Relaxed crystal structures

Nb2Be3Si (R-3m), relaxed in r2SCAN:
{"group": "R-3m", "cell": {"a": 4.659, "c": 11.529}, "sites": [["Nb", "6c", 0, 0, 0.3743], ["Be", "9d", 0.5, 0, 0.5], ["Si", "3a", 0, 0, 0]]}

NbZnSi (Cmcm), relaxed in r2SCAN:
{"group": "Cmcm", "cell": {"a": 3.552, "b": 14.322, "c": 3.642}, "sites": [["Nb", "4c", 0, 0.0894, 0.25], ["Zn", "4c", 0, 0.7538, 0.25], ["Si", "4c", 0, 0.4378, 0.25]]}

Nb2GaSi3 (Amm2), relaxed in r2SCAN:
{"group": "Amm2", "cell": {"a": 3.635, "b": 3.565, "c": 14.037}, "sites": [["Nb", "2a", 0, 0, 0.099], ["Nb", "2b", 0.5, 0, 0.8948], ["Ga", "2a", 0, 0, 0.7473], ["Si", "2b", 0.5, 0, 0.2475], ["Si", "2a", 0, 0, 0.441], ["Si", "2b", 0.5, 0, 0.5544]]}

Nb3Be2Si2 (Immm), relaxed in r2SCAN:
{"group": "Immm", "cell": {"a": 3.412, "b": 15.546, "c": 3.585}, "sites": [["Nb", "2b", 0, 0.5, 0.5], ["Nb", "4g", 0, 0.3104, 0], ["Si", "4g", 0, 0.1382, 0], ["Be", "4h", 0, 0.0627, 0.5]]}

Nb3Be2Ga2Si2 (Immm), relaxed in r2SCAN:
{"group": "Immm", "cell": {"a": 3.499, "b": 20.193, "c": 3.614}, "sites": [["Nb", "2b", 0, 0.5, 0.5], ["Nb", "4g", 0, 0.3582, 0], ["Si", "4g", 0, 0.108, 0], ["Be", "4h", 0, 0.0486, 0.5], ["Ga", "4h", 0, 0.251, 0.5]]}

Nb2BeSi3 (Amm2), relaxed in r2SCAN:
{"group": "Amm2", "cell": {"a": 3.547, "b": 3.529, "c": 13.605}, "sites": [["Nb", "2a", 0, 0, 0.102], ["Nb", "2b", 0.5, 0, 0.9], ["Be", "2a", 0, 0, 0.7508], ["Si", "2b", 0.5, 0, 0.2518], ["Si", "2a", 0, 0, 0.4401], ["Si", "2b", 0.5, 0, 0.5644]]}

Nb3Si2B2 (Immm), relaxed in r2SCAN:
{"group": "Immm", "cell": {"a": 3.456, "b": 14.752, "c": 3.479}, "sites": [["Nb", "2b", 0, 0.5, 0.5], ["Nb", "4g", 0, 0.3171, 0], ["Si", "4g", 0, 0.1382, 0], ["B", "4h", 0, 0.0585, 0.5]]}

NbBeSi (Immm), relaxed in r2SCAN:
{"group": "Immm", "cell": {"a": 6.602, "b": 6.404, "c": 3.672}, "sites": [["Nb", "4e", 0.2526, 0, 0], ["Be", "4h", 0, 0.1561, 0.5], ["Si", "4g", 0, 0.3214, 0]]}

NbGaSi (I41/amd), relaxed in r2SCAN:
{"group": "I4_1/amd", "origin": 1, "cell": {"a": 3.62, "c": 28.183}, "sites": [["Nb", "8e", 0, 0, 0.1732], ["Si", "8e", 0, 0, 0.346], ["Ga", "4a", 0, 0, 0], ["Ga", "4b", 0, 0, 0.5]]}
